Relaxed crystal structures

Cu2SiSe3 (Cc), relaxed in optB88-vdW:
{"group": "Cc", "cell": {"a": 6.745, "b": 11.86, "c": 6.768, "beta": 108.36}, "sites": [["Cu", "4a", 0, 0.0864, 0], ["Cu", "4a", 0.0137, 0.2552, 0.5031], ["Si", "4a", 0.0296, 0.4152, 0.0237], ["Se", "4a", 0.3871, 0.4147, 0.1228], ["Se", "4a", 0.3896, 0.0787, 0.1441], ["Se", "4a", 0.3917, 0.2421, 0.6278]]}
